Relaxed structures: Immm LiC(101) on 4H SiC(10-10)

4 cells of LiC(101) on 2 of SiC(10-10), with [10-1] along [1-210]; the film is strained by +4.6% and −4.2% in the plane and +0.4% along its normal. The learned potential PET-MAD placed the film on the substrate, for up to three pairs of terminations. DFT then relaxed up to 6 Å on each side of the interface, with the rest of the substrate held and the rest of the film rigid, and the same atoms of each slab alone.

The interface (112 C, 56 Li and 56 Si atoms), relaxed in r2SCAN+rVV10:
224
Lattice="6.1479 0 0 0 10.0628 0 0 0 51.84" pbc="T T F"
C 1.536 0.694 6.577
C 4.61 0.694 6.577
Si 1.536 2.399 6.638
Si 4.61 2.399 6.638
C 3.072 3.258 7.196
C 6.146 3.258 7.196
Si 3.072 9.985 7.186
Si 6.146 9.985 7.186
C 3.071 8.194 7.423
C 6.146 8.194 7.423
Si 3.072 5.066 7.492
Si 6.146 5.066 7.492
C 1.536 5.689 8.23
C 4.61 5.689 8.23
Si 1.535 7.62 8.158
Si 4.609 7.62 8.158
C 3.073 0.627 9.104
C 6.147 0.627 9.104
Si 0 2.467 9.139
Si 3.074 2.467 9.139
Si 1.536 0.002 9.974
Si 4.61 0.002 9.974
C 1.536 3.169 9.962
C 4.61 3.169 9.962
Si 1.537 5.047 10.034
Si 4.611 5.047 10.034
C 1.536 8.179 10.011
C 4.61 8.179 10.011
C 3.073 5.664 10.879
C 6.147 5.664 10.879
Si 0 7.579 10.873
Si 3.074 7.579 10.873
C 1.537 0.625 11.768
C 4.611 0.625 11.768
Si 1.537 2.516 11.768
Si 4.611 2.516 11.768
Si 0 0.001 12.656
Si 3.074 0.001 12.656
C 0 3.147 12.656
C 3.074 3.147 12.656
Si 0 5.033 12.656
Si 3.074 5.033 12.656
C 0 8.178 12.656
C 3.074 8.178 12.656
C 1.537 5.656 13.543
C 4.611 5.656 13.543
Si 1.537 7.548 13.543
Si 4.611 7.548 13.543
C 0 0.625 14.43
C 3.074 0.625 14.43
Si 0 2.516 14.43
Si 3.074 2.516 14.43
Si 1.537 0.001 15.318
Si 4.611 0.001 15.318
C 1.537 3.147 15.318
C 4.611 3.147 15.318
Si 1.537 5.033 15.318
Si 4.611 5.033 15.318
C 1.537 8.178 15.318
C 4.611 8.178 15.318
C 0 5.656 16.205
C 3.074 5.656 16.205
Si 0 7.548 16.205
Si 3.074 7.548 16.205
C 1.537 0.625 17.093
C 4.611 0.625 17.093
Si 1.537 2.516 17.093
Si 4.611 2.516 17.093
Si 0 0.001 17.98
Si 3.074 0.001 17.98
C 0 3.147 17.98
C 3.074 3.147 17.98
Si 0 5.033 17.98
Si 3.074 5.033 17.98
C 0 8.178 17.98
C 3.074 8.178 17.98
C 1.537 5.656 18.867
C 4.611 5.656 18.867
Si 1.537 7.548 18.867
Si 4.611 7.548 18.867
C 3.066 0.624 19.76
C 6.144 0.634 19.759
Si 0 2.536 19.769
Si 3.071 2.527 19.767
Si 1.519 0.009 20.641
Si 4.614 0.013 20.634
C 4.609 3.142 20.645
Si 1.536 5.02 20.645
Si 4.62 5.02 20.639
C 4.61 8.187 20.649
C 1.538 3.137 20.653
C 1.532 8.186 20.654
C 6.144 5.65 21.529
C 3.089 5.656 21.524
Si 3.073 7.521 21.488
Si 6.142 7.523 21.521
C 1.494 0.638 22.45
C 4.616 0.655 22.427
Si 1.537 2.545 22.487
Si 4.604 2.58 22.474
Si 3.059 10.039 23.007
C 0.002 3.136 23.342
C 3.071 3.135 23.337
Si 0.078 4.969 23.322
Si 3.024 4.963 23.302
C 0 8.186 23.302
C 3.052 8.232 23.345
Si 6.118 0.076 23.515
C 4.622 5.634 24.103
Si 1.505 7.482 24.131
Si 4.612 7.614 24.083
C 1.57 5.677 24.156
Li 1.483 3.484 25.016
Li 4.923 2.234 25.097
C 4.584 6.197 25.367
C 1.477 8.141 25.898
Li 5.753 9.384 26.048
Li 2.301 6.054 26.143
C 4.521 7.255 26.11
C 4.439 0.625 26.932
C 3.949 1.764 27.079
C 0.824 3.456 27.136
C 1.224 4.64 27.136
C 1.305 8.395 27.102
Li 3.471 8.82 27.405
Li 0.184 6.51 27.584
Li 0.082 1.635 27.714
Li 3.002 3.43 27.747
Li 1.032 8.861 29.148
Li 4.05 1.245 29.212
Li 0.93 3.888 29.284
Li 4.03 6.322 29.458
C 0.012 0.698 29.93
C 6.093 6.994 29.909
C 3.087 8.196 29.917
C 6.13 1.949 29.999
C 3.039 3.196 30.004
C 3.055 4.449 29.966
C 6.076 5.74 29.958
C 3.073 9.448 29.959
Li 2.079 1.292 30.697
Li 5.124 3.804 30.71
Li 1.996 6.349 30.689
Li 5.167 8.89 30.662
Li 5.949 1.306 32.225
Li 2.875 3.821 32.225
Li 5.949 6.337 32.225
Li 2.875 8.853 32.225
C 1.855 0.681 32.956
C 1.906 1.935 32.954
C 4.929 3.196 32.956
C 4.98 4.45 32.954
C 1.855 5.712 32.956
C 1.906 6.966 32.954
C 4.929 8.228 32.956
C 4.98 9.482 32.954
Li 3.955 1.313 33.685
Li 0.881 3.828 33.685
Li 3.955 6.344 33.685
Li 0.881 8.86 33.685
Li 1.714 1.306 35.209
Li 4.788 3.821 35.209
Li 1.714 6.337 35.209
Li 4.788 8.853 35.209
C 3.768 0.681 35.94
C 3.819 1.935 35.938
C 0.695 3.196 35.94
C 0.745 4.45 35.938
C 3.768 5.712 35.94
C 3.819 6.966 35.938
C 0.695 8.228 35.94
C 0.745 9.482 35.938
Li 5.868 1.313 36.669
Li 2.794 3.828 36.669
Li 5.868 6.344 36.669
Li 2.794 8.86 36.669
Li 3.627 1.306 38.193
Li 0.553 3.821 38.193
Li 3.627 6.337 38.193
Li 0.553 8.853 38.193
C 5.681 0.681 38.924
C 5.732 1.935 38.922
C 2.608 3.196 38.924
C 2.658 4.45 38.922
C 5.681 5.712 38.924
C 5.732 6.966 38.922
C 2.608 8.228 38.924
C 2.658 9.482 38.922
Li 1.633 1.313 39.654
Li 4.707 3.828 39.654
Li 1.633 6.344 39.654
Li 4.707 8.86 39.654
Li 5.532 1.3 41.164
Li 2.458 3.815 41.164
Li 5.532 6.331 41.164
Li 2.458 8.847 41.164
C 1.469 0.679 41.892
C 1.468 1.929 41.894
C 4.543 3.195 41.892
C 4.542 4.445 41.894
C 1.469 5.71 41.892
C 1.468 6.961 41.894
C 4.543 8.226 41.892
C 4.542 9.476 41.894
Li 3.542 1.304 42.647
Li 0.468 3.819 42.647
Li 3.542 6.335 42.647
Li 0.468 8.851 42.647
Li 1.295 1.301 44.147
Li 4.369 3.817 44.147
Li 1.295 6.332 44.147
Li 4.369 8.848 44.147
C 3.334 0.678 44.893
C 3.334 1.929 44.896
C 0.26 3.194 44.893
C 0.261 4.445 44.896
C 3.334 5.709 44.893
C 3.334 6.961 44.896
C 0.26 8.225 44.893
C 0.261 9.476 44.896
Li 5.369 1.301 45.438
Li 2.295 3.817 45.438
Li 5.369 6.332 45.438
Li 2.295 8.848 45.438

The strained slab of Immm LiC(101) alone (56 C and 56 Li atoms), relaxed in r2SCAN+rVV10:
112
Lattice="6.1479 0 0 0 10.0628 0 0 0 32" pbc="T T F"
Li 2.157 1.331 6.478
Li 5.231 3.847 6.478
Li 2.157 6.363 6.478
Li 5.231 8.878 6.478
C 4.202 0.704 7.017
C 4.203 1.958 7.016
C 1.128 3.22 7.017
C 1.129 4.473 7.016
C 4.202 5.735 7.017
C 4.203 6.989 7.016
C 1.128 8.251 7.017
C 1.129 9.505 7.016
Li 0.106 1.33 7.769
Li 3.18 3.846 7.769
Li 0.106 6.362 7.769
Li 3.18 8.877 7.769
Li 4.007 1.327 9.288
Li 0.933 3.842 9.288
Li 4.007 6.358 9.288
Li 0.933 8.874 9.288
C 6.09 0.699 10.028
C 6.092 1.952 10.029
C 3.017 3.214 10.028
C 3.018 4.468 10.029
C 6.09 5.73 10.028
C 6.091 6.984 10.029
C 3.017 8.246 10.028
C 3.018 9.499 10.029
Li 2.03 1.324 10.767
Li 5.104 3.84 10.767
Li 2.03 6.355 10.767
Li 5.104 8.871 10.767
Li 5.912 1.311 12.287
Li 2.838 3.827 12.287
Li 5.912 6.343 12.287
Li 2.838 8.858 12.287
C 1.819 0.686 13.018
C 1.869 1.94 13.016
C 4.893 3.202 13.018
C 4.943 4.456 13.016
C 1.819 5.718 13.018
C 1.869 6.972 13.016
C 4.893 8.233 13.018
C 4.943 9.487 13.016
Li 3.919 1.318 13.748
Li 0.845 3.834 13.748
Li 3.919 6.35 13.748
Li 0.845 8.865 13.748
Li 1.678 1.311 15.271
Li 4.752 3.827 15.271
Li 1.678 6.343 15.271
Li 4.752 8.858 15.271
C 3.732 0.686 16.002
C 3.783 1.94 16
C 0.658 3.202 16.002
C 0.709 4.456 16
C 3.732 5.718 16.002
C 3.783 6.972 16
C 0.658 8.233 16.002
C 0.709 9.487 16
Li 5.832 1.318 16.732
Li 2.758 3.834 16.732
Li 5.832 6.35 16.732
Li 2.758 8.865 16.732
Li 3.591 1.311 18.255
Li 0.517 3.827 18.255
Li 3.591 6.343 18.255
Li 0.517 8.858 18.255
C 5.645 0.686 18.986
C 5.696 1.94 18.984
C 2.571 3.202 18.986
C 2.622 4.456 18.984
C 5.645 5.718 18.986
C 5.696 6.972 18.984
C 2.571 8.233 18.986
C 2.622 9.487 18.984
Li 1.597 1.318 19.715
Li 4.671 3.834 19.715
Li 1.597 6.35 19.715
Li 4.671 8.865 19.715
Li 5.496 1.305 21.226
Li 2.422 3.821 21.226
Li 5.496 6.337 21.226
Li 2.422 8.852 21.226
C 1.433 0.684 21.954
C 1.431 1.935 21.956
C 4.506 3.2 21.954
C 4.505 4.45 21.956
C 1.433 5.716 21.954
C 1.431 6.966 21.956
C 4.506 8.232 21.954
C 4.505 9.482 21.956
Li 3.505 1.309 22.709
Li 0.432 3.825 22.709
Li 3.505 6.341 22.709
Li 0.432 8.856 22.709
Li 1.258 1.307 24.209
Li 4.332 3.822 24.209
Li 1.258 6.338 24.209
Li 4.332 8.854 24.209
C 3.297 0.683 24.955
C 3.298 1.935 24.958
C 0.224 3.199 24.955
C 0.224 4.451 24.958
C 3.297 5.715 24.955
C 3.298 6.966 24.958
C 0.224 8.231 24.955
C 0.224 9.482 24.958
Li 5.332 1.307 25.5
Li 2.258 3.822 25.5
Li 5.332 6.338 25.5
Li 2.258 8.854 25.5
